Relaxed structures from a DFT study of these cases:
- (cyclopentadienyl)indium adsorbed on a full inhibitor layer of (dimethylamino)trimethylsilane (bound by SiMe3(NMe2) + H* → SiC3H9* + C2H7N; 2.8 per nm²) on amorphous SiO2 with 4.1 OH per nm²
- the reaction O-H* + InCp → O-In* + CpH (InCp = (cyclopentadienyl)indium) at a full inhibitor layer of (dimethylamino)trimethylsilane (bound by SiMe3(NMe2) + H* → SiC3H9* + C2H7N; 2.8 per nm²) on amorphous SiO2 with 4.1 OH per nm²
- the reaction O-[C3H9Si]* + InCp → O-In* + [C3H9Si]C5H5 (InCp = (cyclopentadienyl)indium) at a full inhibitor layer of (dimethylamino)trimethylsilane (bound by SiMe3(NMe2) + H* → SiC3H9* + C2H7N; 2.8 per nm²) on amorphous SiO2 with 4.1 OH per nm²
- (cyclopentadienyl)indium adsorbed on a full inhibitor layer of (dimethylamino)trimethylsilane (bound by SiMe3(NMe2) + H* → SiC3H9* + C2H7N; 2.8 per nm²), less one molecule per cell, on amorphous SiO2 with 4.1 OH per nm²
- the reaction O-H* + InCp → O-In* + CpH (InCp = (cyclopentadienyl)indium) at a full inhibitor layer of (dimethylamino)trimethylsilane (bound by SiMe3(NMe2) + H* → SiC3H9* + C2H7N; 2.8 per nm²), less one molecule per cell, on amorphous SiO2 with 4.1 OH per nm²
- the reaction O-[C3H9Si]* + InCp → O-In* + [C3H9Si]C5H5 (InCp = (cyclopentadienyl)indium) at a full inhibitor layer of (dimethylamino)trimethylsilane (bound by SiMe3(NMe2) + H* → SiC3H9* + C2H7N; 2.8 per nm²), less one molecule per cell, on amorphous SiO2 with 4.1 OH per nm²

They can include metastable forms and reference structures, such as a clean host or a free molecule. Learned potentials proposed many of the starting structures, and made any amorphous part.

A slab (C17H49InO60Si33), relaxed in r2SCAN+rVV10 with the first 34 atoms held:
160
Lattice="12.0481 0 0 -0.1842 12.0409 0 0 0 30" pbc="T T F"
H 6.495 8.504 6
H 1.397 2.37 6.221
H 5.891 4.253 6.189
H 11.44 11.547 6.235
O 0.269 11.591 6.618
O 0.771 2.226 6.933
O 8.161 3.645 7.092
H 10.633 4.226 7.212
Si 6.606 3.958 7.436
Si 6.571 8.685 7.449
Si 0.771 0.764 7.654
O 7.192 10.182 7.744
H 2.94 4.14 7.884
Si 9.444 3.98 8.027
O 5.941 2.668 8.148
O 7.549 7.546 8.092
O 5.076 8.57 8.086
O 2.237 0.405 8.21
O 6.488 5.182 8.481
O 9.145 0.083 8.704
O 11.695 0.874 8.784
O 9.067 5.368 8.81
O 3.884 10.753 8.875
O 9.703 2.679 8.951
Si 7.654 6.183 8.968
Si 7.948 10.878 9.001
Si 3.326 0.06 9.346
Si 10.2 1.178 9.301
Si 4.285 9.267 9.312
O 8.806 9.659 9.647
O 2.968 8.441 9.835
O 6.863 11.426 10.101
O 5.329 9.28 10.562
O 2.308 11.819 10.685
Si 3.004 4.301 9.327
O 2.998 5.896 9.464
O 4.467 1.166 9.662
Si 5.351 2.522 9.654
O 4.372 3.751 9.985
O 1.797 3.587 10.141
O 7.301 6.455 10.516
Si 2.837 7.022 10.581
O 6.54 2.647 10.75
O 10.332 1.103 10.909
Si 9.213 9.498 11.218
O 1.394 6.772 11.29
O 10.682 10.05 11.539
O 11.746 3.262 11.556
O 4.134 7.029 11.576
O 9.039 3.196 11.738
Si 1.314 3.309 11.665
O 9.022 7.977 11.699
Si 7.11 11.489 11.718
Si 10.446 2.38 11.917
Si 7.691 7.085 11.938
Si 4.982 8.389 11.907
Si 7.596 2.479 11.96
Si 2.004 0.289 12.134
O 7.893 0.895 12.069
O 8.196 10.38 12.097
O 1.995 1.924 12.211
O 0.308 11.865 12.385
O 6.422 7.961 12.518
O 1.731 4.565 12.634
Si 1.173 6.098 12.764
O 5.906 11.235 12.774
O 4.017 9.249 12.865
Si 11.381 10.676 12.859
O 8.019 5.972 13.044
O 2.743 11.592 13.25
O 10.671 1.9 13.431
O 7.047 2.903 13.424
O 11.741 6.047 13.43
O 0.219 9.438 13.421
O 1.931 7.199 13.698
Si 3.378 10.263 13.945
O 10.329 11.364 13.909
Si 1.141 8.481 14.355
Si 5.922 11.354 14.416
Si 10.175 0.818 14.525
H 4.186 3.529 14.617
Si 8.347 6.193 14.628
H 1.506 2.212 14.748
O 6.043 0.881 14.784
O 8.618 1.184 14.823
Si 7.214 1.989 14.769
H 5.113 5.029 14.768
O 9.728 7.043 14.758
H 6.676 7.661 14.762
Si 11.25 6.537 14.929
O 2.337 9.43 14.866
O 4.532 10.734 14.955
O 7.136 10.593 15.134
H 1.093 11.44 15.224
C 4.523 4.294 15.323
O 7.115 7.003 15.312
O 8.642 4.828 15.399
O 0.117 7.816 15.414
H 0.679 3.432 15.714
H 7.95 4.214 15.705
H 3.633 4.804 15.704
C 1.271 2.517 15.772
O 10.923 1.006 15.927
O 11.418 5.376 16.016
O 6.943 2.943 16.05
H 9.5 8.943 16.175
H 2.219 2.751 16.259
C 1.048 11.58 16.303
H 10.022 10.61 16.433
Si 0.373 1.139 16.632
Si 5.519 3.571 16.717
Si 7.586 10.414 16.744
H 0.519 10.722 16.725
H 2.075 11.559 16.676
C 9.342 9.833 16.784
H 4.338 1.391 16.945
H 6.481 8.217 17.157
H 2.472 8.931 17.184
H 10.127 2.969 17.324
H 8.381 0.725 17.37
H 6.576 5.694 17.438
H 5.371 9.572 17.405
H 6.645 0.437 17.556
C 4.602 2.218 17.609
C 6.399 9.23 17.551
Si 11.133 5.241 17.656
C 7.449 12.029 17.667
H 8.944 4.165 17.83
H 9.358 6.97 17.818
H 9.614 9.593 17.815
C 6.055 4.87 17.928
H 3.679 2.624 18.033
C 9.967 3.824 17.983
H 1.309 4.192 18.052
H 10.967 7.671 18.071
C 2.366 8.669 18.226
H 1.347 5.943 18.302
C 10.337 6.804 18.275
H 5.191 1.822 18.439
H 5.173 5.282 18.428
C 0.194 1.336 18.473
C 0.753 5.038 18.459
H 4.239 7.54 18.643
H 6.585 9.192 18.629
H 6.706 4.451 18.699
H 7.59 11.822 18.733
H 11.966 2.334 18.804
H 0.386 9.542 18.77
H 11.496 0.632 18.853
H 1.151 1.08 18.939
H 10.053 3.479 19.018
C 3.298 7.933 18.998
C 1.269 8.994 19.064
H 10.194 6.744 19.358
H 0.659 4.894 19.538
In 3.301 10.353 19.947
C 2.78 7.804 20.309
C 1.524 8.458 20.349
H 3.249 7.281 21.129
H 0.871 8.526 21.206

A slab (C17H49InO60Si33), relaxed in r2SCAN+rVV10 with the first 34 atoms held:
160
Lattice="12.0481 0 0 -0.1842 12.0409 0 0 0 30" pbc="T T F"
H 6.495 8.504 6
H 1.397 2.37 6.221
H 5.891 4.253 6.189
H 11.44 11.547 6.236
O 0.269 11.591 6.618
O 0.771 2.226 6.933
O 8.161 3.645 7.092
H 10.633 4.226 7.212
Si 6.606 3.958 7.436
Si 6.571 8.685 7.449
Si 0.771 0.764 7.654
O 7.192 10.182 7.744
H 2.94 4.14 7.884
Si 9.444 3.98 8.027
O 5.941 2.668 8.148
O 7.549 7.546 8.092
O 5.076 8.57 8.086
O 2.237 0.405 8.21
O 6.488 5.182 8.481
O 9.145 0.083 8.704
O 11.695 0.874 8.784
O 9.067 5.368 8.81
O 3.884 10.753 8.875
O 9.703 2.679 8.951
Si 7.654 6.183 8.968
Si 7.948 10.878 9.001
Si 3.326 0.06 9.346
Si 10.2 1.178 9.301
Si 4.285 9.267 9.312
O 8.806 9.659 9.647
O 2.968 8.441 9.835
O 6.863 11.426 10.101
O 5.329 9.28 10.562
O 2.308 11.819 10.685
Si 3.008 4.298 9.329
O 3.02 5.895 9.456
O 4.471 1.162 9.663
Si 5.357 2.517 9.658
O 4.373 3.743 9.989
O 1.796 3.604 10.153
O 7.299 6.456 10.515
Si 2.854 7.019 10.572
O 6.542 2.642 10.764
O 10.333 1.098 10.909
Si 9.212 9.49 11.214
O 1.411 6.776 11.275
O 10.682 10.051 11.509
O 11.746 3.254 11.576
O 4.143 7.029 11.574
Si 1.314 3.316 11.677
O 9.023 7.97 11.703
Si 7.11 11.477 11.718
O 9.045 3.178 11.765
Si 10.452 2.36 11.935
Si 7.691 7.078 11.941
Si 4.981 8.393 11.912
Si 7.598 2.463 11.975
Si 2 0.298 12.127
O 7.893 0.879 12.076
O 8.197 10.369 12.097
O 1.996 1.93 12.216
O 0.306 11.865 12.376
O 6.422 7.959 12.523
O 1.727 4.575 12.645
Si 1.18 6.115 12.748
Si 11.388 10.663 12.83
O 5.908 11.213 12.775
O 4.006 9.232 12.885
O 8.012 5.955 13.04
O 2.749 11.592 13.223
O 10.686 1.858 13.442
O 11.725 6.094 13.356
O 0.222 9.415 13.367
O 7.059 2.87 13.45
O 1.936 7.21 13.699
Si 3.356 10.27 13.944
O 10.341 11.315 13.906
Si 1.132 8.492 14.342
Si 5.918 11.316 14.418
Si 10.203 0.768 14.536
Si 8.331 6.163 14.63
H 4.85 4.633 14.717
H 6.647 7.607 14.698
O 6.082 0.837 14.812
O 8.648 1.14 14.836
Si 7.249 1.948 14.788
H 4.132 3.018 14.771
O 9.719 7 14.762
Si 11.253 6.528 14.875
O 2.28 9.492 14.878
O 4.506 10.745 14.95
H 1.877 0.584 15.048
O 7.092 10.494 15.145
O 7.085 6.982 15.287
C 4.393 3.89 15.376
O 8.628 4.811 15.422
O 0.096 7.815 15.379
H 7.948 4.189 15.738
H 1.652 2.166 15.778
H 3.462 4.315 15.761
O 10.959 0.927 15.935
O 11.524 5.337 15.906
C 1.73 1.098 15.998
H 11.701 10.194 16.025
O 6.987 2.89 16.081
H 9.599 9.311 16.238
H 2.628 0.931 16.596
Si 5.54 3.44 16.768
Si 7.35 10.212 16.783
Si 0.214 0.45 16.853
C 0.034 10.639 16.943
H 8.568 8.085 16.968
H 5.638 8.435 16.972
C 8.841 9.138 17.002
H 1.041 10.261 17.117
H 6.378 5.736 17.207
H 4.737 1.156 17.285
H 8.764 0.257 17.374
H 1.546 3.626 17.393
H 4.95 10.005 17.401
H 7.025 0.512 17.505
H 10.244 3.091 17.46
C 5.838 9.378 17.486
Si 11.621 5.153 17.554
H 2.018 5.312 17.623
C 7.639 11.828 17.669
C 4.856 2.087 17.844
C 5.994 4.91 17.808
H 11.451 10.282 17.759
C 1.298 4.545 17.924
H 9.306 4.496 17.955
H 9.29 9.348 17.976
C 10.267 3.992 18.077
H 0.114 7.518 18.097
H 3.874 2.37 18.234
H 10.425 7.239 18.182
H 5.108 5.269 18.34
C 11.399 6.799 18.403
H 2.872 9.323 18.449
H 5.997 9.152 18.545
C 0.042 1.108 18.581
H 6.743 4.642 18.557
H 5.51 1.895 18.698
H 0.182 2.183 18.664
H 7.686 11.631 18.744
H 11.11 0.858 18.996
H 1.437 4.363 18.994
H 10.368 3.691 19.122
H 0.799 0.616 19.202
H 4.268 11.5 19.172
C 2.657 9.963 19.292
H 11.465 6.667 19.487
C 3.394 11.111 19.672
H 0.819 9.048 20.158
C 1.579 9.815 20.199
C 2.774 11.67 20.817
C 1.653 10.868 21.142
H 3.273 0.522 21.336
In 3.757 9.366 21.565
H 0.961 11.043 21.953

A slab (C17H49InO60Si33), relaxed in r2SCAN+rVV10 with the first 34 atoms held:
160
Lattice="12.0481 0 0 -0.1842 12.0409 0 0 0 30" pbc="T T F"
H 6.495 8.504 6
H 1.397 2.37 6.221
H 5.891 4.253 6.189
H 11.44 11.547 6.235
O 0.269 11.591 6.618
O 0.771 2.226 6.933
O 8.161 3.645 7.092
H 10.633 4.226 7.212
Si 6.606 3.958 7.436
Si 6.571 8.685 7.449
Si 0.771 0.764 7.654
O 7.192 10.182 7.744
H 2.94 4.14 7.884
Si 9.444 3.98 8.027
O 5.941 2.668 8.148
O 7.549 7.546 8.092
O 5.076 8.57 8.086
O 2.237 0.405 8.21
O 6.488 5.182 8.481
O 9.145 0.083 8.704
O 11.695 0.874 8.784
O 9.067 5.368 8.81
O 3.884 10.753 8.875
O 9.703 2.679 8.951
Si 7.654 6.183 8.968
Si 7.948 10.878 9.001
Si 3.326 0.06 9.346
Si 10.2 1.178 9.301
Si 4.285 9.267 9.312
O 8.806 9.659 9.647
O 2.968 8.441 9.835
O 6.863 11.426 10.101
O 5.329 9.28 10.562
O 2.308 11.819 10.685
Si 3.003 4.301 9.328
O 2.99 5.896 9.469
O 4.466 1.167 9.663
Si 5.351 2.523 9.654
O 4.372 3.753 9.986
O 1.798 3.583 10.141
O 7.299 6.459 10.514
Si 2.836 7.024 10.586
O 6.54 2.649 10.751
O 10.334 1.104 10.909
Si 9.219 9.5 11.216
O 1.396 6.776 11.303
O 10.689 10.052 11.535
O 11.749 3.265 11.556
O 4.137 7.029 11.576
O 9.039 3.197 11.738
Si 1.317 3.309 11.666
O 9.027 7.978 11.698
Si 7.112 11.488 11.719
Si 10.447 2.383 11.915
Si 7.694 7.087 11.936
Si 4.984 8.39 11.909
Si 7.596 2.479 11.959
Si 2.012 0.289 12.137
O 7.893 0.895 12.068
O 8.204 10.383 12.096
O 2 1.925 12.214
O 0.317 11.866 12.391
O 6.425 7.961 12.519
O 1.734 4.565 12.636
Si 1.178 6.097 12.777
O 5.914 11.226 12.78
O 4.017 9.244 12.871
Si 11.386 10.677 12.858
O 8.025 5.97 13.037
O 2.758 11.592 13.248
O 10.676 1.903 13.428
O 7.044 2.899 13.424
O 0.222 9.437 13.42
O 11.75 6.035 13.454
O 1.934 7.199 13.713
O 10.331 11.366 13.906
Si 3.383 10.263 13.953
Si 1.144 8.486 14.361
Si 5.934 11.345 14.424
Si 10.18 0.821 14.521
H 4.2 3.546 14.597
Si 8.352 6.181 14.621
H 1.493 2.308 14.737
O 6.05 0.873 14.79
O 8.623 1.185 14.821
Si 7.216 1.986 14.769
H 5.132 5.042 14.757
O 9.726 7.043 14.76
H 6.668 7.632 14.769
Si 11.249 6.541 14.945
O 2.338 9.435 14.875
O 4.543 10.722 14.961
O 7.151 10.585 15.14
H 1.102 11.514 15.159
C 4.537 4.307 15.306
O 7.112 6.973 15.313
O 8.659 4.808 15.374
O 0.114 7.826 15.418
H 0.629 3.502 15.705
H 7.967 4.205 15.7
H 3.648 4.819 15.687
C 1.244 2.603 15.761
O 10.933 1.015 15.92
O 6.947 2.941 16.049
O 11.408 5.399 16.052
H 9.565 8.987 16.127
C 1.11 11.666 16.237
H 2.182 2.858 16.255
H 10.073 10.652 16.432
Si 0.388 1.188 16.606
H 2.157 11.688 16.551
Si 5.52 3.577 16.706
Si 7.634 10.414 16.742
H 0.639 10.797 16.699
C 9.4 9.859 16.76
H 4.324 1.405 16.91
H 3.323 8.179 17.083
H 6.597 8.187 17.188
H 8.371 0.745 17.349
H 10.065 2.971 17.299
H 6.608 5.678 17.445
H 5.455 9.512 17.444
H 6.653 0.396 17.595
C 4.59 2.224 17.583
C 6.495 9.201 17.574
Si 11.097 5.225 17.684
H 0.801 8.812 17.72
C 7.475 12.023 17.67
H 8.891 4.171 17.822
H 9.33 6.959 17.844
H 9.675 9.593 17.784
C 6.046 4.874 17.924
H 3.667 2.63 18.008
C 9.91 3.816 17.971
H 1.212 4.081 18.113
C 2.904 8.181 18.079
H 10.922 7.653 18.184
C 10.292 6.776 18.329
H 5.173 1.815 18.411
H 5.155 5.318 18.377
H 1.342 5.829 18.359
C 1.574 8.529 18.418
C 0.209 1.331 18.451
C 0.698 4.958 18.508
H 6.701 9.183 18.648
H 6.653 4.448 18.726
H 7.662 11.821 18.729
H 11.634 0.51 18.816
H 11.828 2.265 18.803
H 1.197 1.221 18.91
H 9.986 3.454 19
H 4.61 7.512 19.348
C 3.578 7.824 19.274
H 10.107 6.671 19.403
In 3.083 10.382 19.436
H 0.578 4.819 19.586
C 1.425 8.387 19.819
C 2.665 7.951 20.347
H 0.519 8.56 20.382
H 2.873 7.739 21.386

A slab (C12H44O60Si33), relaxed in r2SCAN+rVV10 with the first 34 atoms held:
149
Lattice="12.0481 0 0 -0.1842 12.0409 0 0 0 27.5" pbc="T T F"
H 6.495 8.504 6
H 1.397 2.37 6.221
H 5.891 4.253 6.189
H 11.44 11.547 6.235
O 0.269 11.591 6.618
O 0.771 2.226 6.933
O 8.161 3.645 7.092
H 10.633 4.226 7.212
Si 6.606 3.958 7.436
Si 6.571 8.685 7.449
Si 0.771 0.764 7.654
O 7.192 10.182 7.743
H 2.94 4.14 7.884
Si 9.444 3.98 8.027
O 5.941 2.668 8.148
O 7.549 7.546 8.092
O 5.076 8.57 8.086
O 2.237 0.405 8.21
O 6.488 5.182 8.481
O 9.145 0.083 8.704
O 11.695 0.874 8.784
O 9.067 5.368 8.81
O 3.884 10.753 8.875
O 9.703 2.679 8.951
Si 7.654 6.183 8.968
Si 7.948 10.878 9
Si 3.326 0.06 9.347
Si 10.2 1.178 9.301
Si 4.285 9.267 9.312
O 8.806 9.659 9.647
O 2.968 8.441 9.835
O 6.863 11.426 10.101
O 5.329 9.28 10.562
O 2.308 11.819 10.685
Si 3.006 4.3 9.327
O 3.011 5.895 9.459
O 4.468 1.164 9.663
Si 5.353 2.52 9.654
O 4.372 3.747 9.988
O 1.796 3.592 10.142
O 7.297 6.455 10.515
Si 2.844 7.02 10.575
O 6.544 2.647 10.749
O 10.331 1.102 10.909
Si 9.208 9.496 11.218
O 1.398 6.765 11.275
O 10.679 10.041 11.539
O 11.747 3.258 11.562
O 4.133 7.031 11.579
O 9.042 3.194 11.744
Si 1.315 3.307 11.665
O 9.016 7.975 11.701
Si 7.108 11.49 11.718
Si 10.447 2.374 11.922
Si 7.686 7.083 11.939
Si 4.979 8.393 11.909
Si 7.597 2.479 11.96
Si 1.996 0.286 12.132
O 7.894 0.895 12.069
O 8.192 10.379 12.098
O 1.993 1.922 12.209
O 0.298 11.864 12.374
O 6.418 7.959 12.521
O 1.733 4.563 12.634
Si 1.177 6.097 12.749
O 5.9 11.242 12.771
O 4.015 9.254 12.865
Si 11.379 10.671 12.856
O 8.014 5.968 13.043
O 2.721 11.589 13.259
O 10.674 1.89 13.436
O 7.043 2.904 13.423
O 11.738 6.051 13.401
O 0.221 9.438 13.421
O 1.931 7.196 13.688
Si 3.368 10.264 13.948
O 10.328 11.355 13.909
Si 1.145 8.477 14.352
Si 5.911 11.361 14.414
Si 10.169 0.808 14.526
H 4.179 3.453 14.644
Si 8.349 6.182 14.626
O 6.036 0.888 14.785
O 8.612 1.178 14.814
H 1.572 1.945 14.77
Si 7.211 1.989 14.767
H 5.059 4.984 14.758
O 9.734 7.025 14.757
H 6.679 7.647 14.761
Si 11.259 6.525 14.905
O 2.337 9.424 14.87
O 4.519 10.748 14.953
O 7.118 10.592 15.133
C 4.499 4.241 15.332
O 7.125 6.999 15.317
O 8.649 4.816 15.393
O 0.121 7.801 15.405
H 0.876 11.128 15.45
H 0.791 3.252 15.656
H 7.959 4.203 15.708
H 3.596 4.728 15.713
C 1.337 2.312 15.773
O 10.899 0.985 15.94
O 11.453 5.349 15.975
O 6.95 2.941 16.053
H 9.392 8.835 16.206
H 2.287 2.524 16.266
H 9.97 10.491 16.378
C 0.892 11.4 16.503
Si 0.334 1.039 16.684
Si 5.531 3.57 16.726
Si 7.544 10.396 16.748
C 9.276 9.752 16.782
H 1.933 11.358 16.83
H 4.395 1.376 17.027
H 0.332 10.637 17.049
H 6.284 8.274 17.097
H 8.455 0.672 17.357
H 10.109 3.01 17.355
H 6.617 5.7 17.381
H 6.707 0.481 17.549
H 5.304 9.691 17.504
Si 11.236 5.228 17.623
C 6.308 9.262 17.556
C 4.647 2.227 17.665
C 7.485 12.021 17.662
H 9.572 9.549 17.815
H 1.379 4.072 17.904
H 9.002 4.282 17.852
C 6.074 4.904 17.896
H 9.565 7.035 17.894
C 10.005 3.883 18.001
H 3.718 2.626 18.083
H 1.511 5.815 18.147
H 11.202 7.68 18.057
C 0.885 4.939 18.342
C 10.561 6.829 18.293
H 5.2 5.359 18.37
C 0.13 1.363 18.505
H 5.249 1.867 18.501
H 6.562 9.135 18.613
H 6.709 4.501 18.688
H 7.618 11.815 18.729
H 11.986 2.397 18.775
H 11.364 0.749 18.901
H 1.049 1.049 19.008
H 10.084 3.554 19.04
H 0.845 4.795 19.425
H 10.47 6.763 19.381

A slab (C12H44O60Si33), relaxed in r2SCAN+rVV10 with the first 34 atoms held:
149
Lattice="12.0481 0 0 -0.1842 12.0409 0 0 0 27.5" pbc="T T F"
H 6.495 8.504 6
H 1.397 2.37 6.221
H 5.891 4.253 6.189
H 11.44 11.547 6.235
O 0.269 11.591 6.618
O 0.771 2.226 6.933
O 8.161 3.645 7.092
H 10.633 4.226 7.212
Si 6.606 3.958 7.436
Si 6.571 8.685 7.449
Si 0.771 0.764 7.654
O 7.192 10.182 7.743
H 2.94 4.14 7.884
Si 9.444 3.98 8.027
O 5.941 2.668 8.148
O 7.549 7.546 8.092
O 5.076 8.57 8.086
O 2.237 0.405 8.21
O 6.488 5.182 8.481
O 9.145 0.083 8.704
O 11.695 0.874 8.784
O 9.067 5.368 8.81
O 3.884 10.753 8.875
O 9.703 2.679 8.951
Si 7.654 6.183 8.968
Si 7.948 10.878 9
Si 3.326 0.06 9.347
Si 10.2 1.178 9.301
Si 4.285 9.267 9.312
O 8.806 9.659 9.647
O 2.968 8.441 9.835
O 6.863 11.426 10.101
O 5.329 9.28 10.562
O 2.308 11.819 10.685
Si 3.007 4.3 9.33
O 3.016 5.896 9.467
O 4.472 1.162 9.663
Si 5.358 2.517 9.66
O 4.372 3.743 9.99
O 1.792 3.607 10.153
O 7.299 6.454 10.517
Si 2.85 7.023 10.58
O 6.541 2.641 10.77
O 10.336 1.096 10.907
Si 9.211 9.484 11.21
O 1.411 6.781 11.293
O 10.692 10.026 11.474
O 11.746 3.256 11.584
O 4.137 7.037 11.586
Si 1.313 3.32 11.677
O 9.019 7.967 11.706
Si 7.113 11.479 11.717
O 9.052 3.178 11.758
Si 10.455 2.355 11.936
Si 7.688 7.074 11.945
Si 4.982 8.399 11.916
Si 7.606 2.464 11.975
Si 1.994 0.304 12.124
O 7.902 0.879 12.074
O 8.198 10.367 12.093
O 1.995 1.936 12.214
O 0.296 11.872 12.345
O 6.419 7.952 12.528
O 1.73 4.576 12.649
Si 1.188 6.114 12.765
Si 11.4 10.648 12.786
O 5.901 11.232 12.767
O 4.01 9.258 12.875
O 8.022 5.95 13.041
O 2.726 11.618 13.247
O 0.268 9.419 13.31
O 10.686 1.839 13.44
O 11.741 6.09 13.396
O 7.088 2.871 13.458
O 1.944 7.206 13.719
O 10.32 11.276 13.838
Si 3.358 10.291 13.938
Si 1.147 8.51 14.324
Si 5.91 11.337 14.41
Si 10.211 0.714 14.501
Si 8.37 6.135 14.627
O 6.087 0.857 14.807
O 8.667 1.108 14.841
Si 7.277 1.941 14.791
H 4.231 3.402 14.78
H 5.146 4.915 14.784
O 9.728 7.021 14.759
H 6.658 7.543 14.769
Si 11.268 6.575 14.897
O 2.297 9.495 14.867
O 4.5 10.772 14.95
O 7.079 10.504 15.119
O 7.124 6.91 15.327
C 4.6 4.211 15.417
O 8.729 4.778 15.389
O 0.085 7.892 15.37
H 8.065 4.15 15.725
H 3.729 4.735 15.821
O 11.024 0.782 15.866
O 11.545 5.439 15.991
O 7.056 2.885 16.089
H 9.252 8.686 16.299
H 9.827 10.345 16.353
H 1.419 11.009 16.378
H 1.97 1.73 16.461
H 0.681 2.894 16.745
Si 7.414 10.27 16.748
Si 5.669 3.558 16.79
C 9.145 9.634 16.823
H 6.146 8.137 17.034
H 0.008 10.16 17.014
C 1.148 1.99 17.135
Si 11.971 0.591 17.201
H 4.456 1.419 17.175
C 0.661 11.023 17.159
H 8.199 0.582 17.35
H 10.465 3.315 17.446
H 6.816 5.677 17.4
H 5.152 9.553 17.416
C 6.153 9.123 17.495
H 6.472 0.273 17.561
H 1.938 4.647 17.654
Si 11.635 5.468 17.653
H 1.854 6.41 17.748
C 7.282 11.883 17.67
C 4.77 2.271 17.781
C 6.285 4.886 17.931
H 9.462 9.493 17.858
H 11.306 7.916 17.973
H 1.579 2.216 18.112
C 1.397 5.481 18.102
H 9.773 7.039 18.081
H 1.182 10.885 18.112
H 3.87 2.727 18.203
C 10.698 3.984 18.275
C 10.835 7.002 18.335
H 5.442 5.348 18.453
H 5.376 1.905 18.612
H 6.373 8.991 18.559
C 10.882 0.571 18.715
H 10.13 1.357 18.725
H 9.75 4.292 18.721
H 6.951 4.461 18.687
H 7.441 11.696 18.736
H 10.183 11.651 18.778
H 11.255 3.42 19.024
H 1.537 5.434 19.185
H 10.91 6.991 19.427
H 11.491 0.676 19.617

A slab (C17H49InO60Si33), relaxed in r2SCAN+rVV10 with the first 34 atoms held:
160
Lattice="12.0481 0 0 -0.1842 12.0409 0 0 0 30" pbc="T T F"
H 6.495 8.504 6
H 1.397 2.37 6.221
H 5.891 4.253 6.189
H 11.44 11.547 6.236
O 0.269 11.591 6.618
O 0.771 2.226 6.933
O 8.161 3.645 7.092
H 10.633 4.226 7.212
Si 6.606 3.958 7.436
Si 6.571 8.685 7.449
Si 0.771 0.764 7.654
O 7.192 10.182 7.744
H 2.94 4.14 7.884
Si 9.444 3.98 8.027
O 5.941 2.668 8.148
O 7.549 7.546 8.092
O 5.076 8.57 8.086
O 2.237 0.405 8.21
O 6.488 5.182 8.481
O 9.145 0.083 8.704
O 11.695 0.874 8.784
O 9.067 5.368 8.81
O 3.884 10.753 8.875
O 9.703 2.679 8.951
Si 7.654 6.183 8.968
Si 7.948 10.878 9.001
Si 3.326 0.06 9.346
Si 10.2 1.178 9.301
Si 4.285 9.267 9.312
O 8.806 9.659 9.647
O 2.968 8.441 9.835
O 6.863 11.426 10.101
O 5.329 9.28 10.562
O 2.308 11.819 10.685
Si 3.001 4.304 9.33
O 2.986 5.898 9.478
O 4.465 1.167 9.663
Si 5.35 2.523 9.651
O 4.369 3.751 9.985
O 1.793 3.594 10.147
O 7.315 6.475 10.512
Si 2.837 7.028 10.592
O 6.552 2.653 10.73
O 10.336 1.112 10.909
Si 9.202 9.502 11.219
O 1.399 6.781 11.321
O 10.671 10.075 11.505
O 11.756 3.268 11.582
O 4.132 7.035 11.587
O 9.045 3.196 11.75
Si 1.324 3.317 11.675
O 9.031 7.987 11.727
Si 7.108 11.501 11.712
Si 10.451 2.381 11.927
Si 5.001 8.385 11.915
Si 7.594 2.49 11.951
Si 7.714 7.064 11.954
Si 2.003 0.306 12.126
O 7.895 0.905 12.066
O 8.187 10.387 12.098
O 2.019 1.939 12.218
O 0.291 11.92 12.352
O 6.429 7.919 12.532
O 1.754 4.569 12.646
O 5.885 11.256 12.745
Si 1.189 6.096 12.791
Si 11.392 10.704 12.807
O 4.035 9.25 12.878
O 8.08 5.897 12.982
O 2.724 11.597 13.246
O 0.296 9.486 13.301
O 10.689 1.871 13.432
O 6.997 2.923 13.392
O 11.77 6.006 13.491
O 1.924 7.211 13.733
Si 3.382 10.279 13.939
O 10.338 11.34 13.894
Si 1.138 8.536 14.305
Si 5.913 11.389 14.384
Si 10.149 0.791 14.499
H 4.266 3.093 14.522
Si 8.507 5.73 14.55
O 6.049 0.913 14.744
Si 7.215 2.039 14.745
H 4.936 4.721 14.675
O 8.602 1.197 14.791
O 9.713 6.812 14.867
O 2.331 9.461 14.865
O 4.526 10.78 14.943
H 1.424 2.188 14.996
O 9.014 4.291 14.961
Si 11.29 6.551 14.972
H 6.657 6.883 15.013
O 7.13 10.608 15.079
C 4.424 3.922 15.217
O 0.018 7.961 15.317
O 7.212 6.222 15.436
H 1.092 11.4 15.4
H 3.436 4.283 15.507
O 10.831 0.955 15.941
C 1.156 2.452 16.024
H 0.568 3.37 15.981
O 6.931 2.885 16.103
O 11.72 5.591 16.213
H 9.905 10.072 16.214
H 9.155 8.483 16.33
C 0.936 11.5 16.473
H 2.087 2.661 16.551
H 2.733 5.962 16.58
Si 5.421 3.378 16.691
Si 7.494 10.29 16.679
Si 0.212 1.037 16.775
C 9.156 9.487 16.753
H 0.374 10.626 16.811
H 4.376 1.119 16.917
H 2.26 7.635 16.876
H 6.141 8.211 16.905
H 1.923 11.472 16.941
In 9.228 3.68 16.996
C 2.211 6.621 17.276
H 5.174 9.645 17.272
H 8.623 0.428 17.389
H 6.15 5.614 17.443
C 6.162 9.193 17.383
H 6.859 0.459 17.496
C 4.607 1.955 17.582
Si 0.467 6.058 17.623
C 7.557 11.88 17.653
H 9.473 9.42 17.797
C 5.737 4.727 17.922
H 11.631 8.353 17.898
H 3.673 2.298 18.038
H 2.776 6.616 18.213
H 5.237 1.589 18.395
H 1.123 3.771 18.381
H 4.802 5.009 18.414
C 11.547 7.416 18.448
H 6.34 9.031 18.449
H 10.486 7.164 18.513
C 11.827 1.171 18.578
H 6.424 4.403 18.71
H 7.805 6.875 18.732
H 7.616 11.651 18.721
H 11.149 1.993 18.803
C 0.533 4.599 18.774
H 11.339 0.242 18.886
H 11.587 4.216 19.012
H 0.675 1.293 19.193
H 11.912 7.579 19.466
H 0.995 4.921 19.712
C 7.938 6.944 19.821
H 8.49 7.879 19.988
H 9.66 5.466 20.093
C 8.661 5.76 20.381
H 5.837 7.643 20.385
C 6.63 6.927 20.546
C 7.875 5.158 21.295
C 6.615 5.884 21.399
H 8.128 4.277 21.87
H 5.801 5.612 22.058
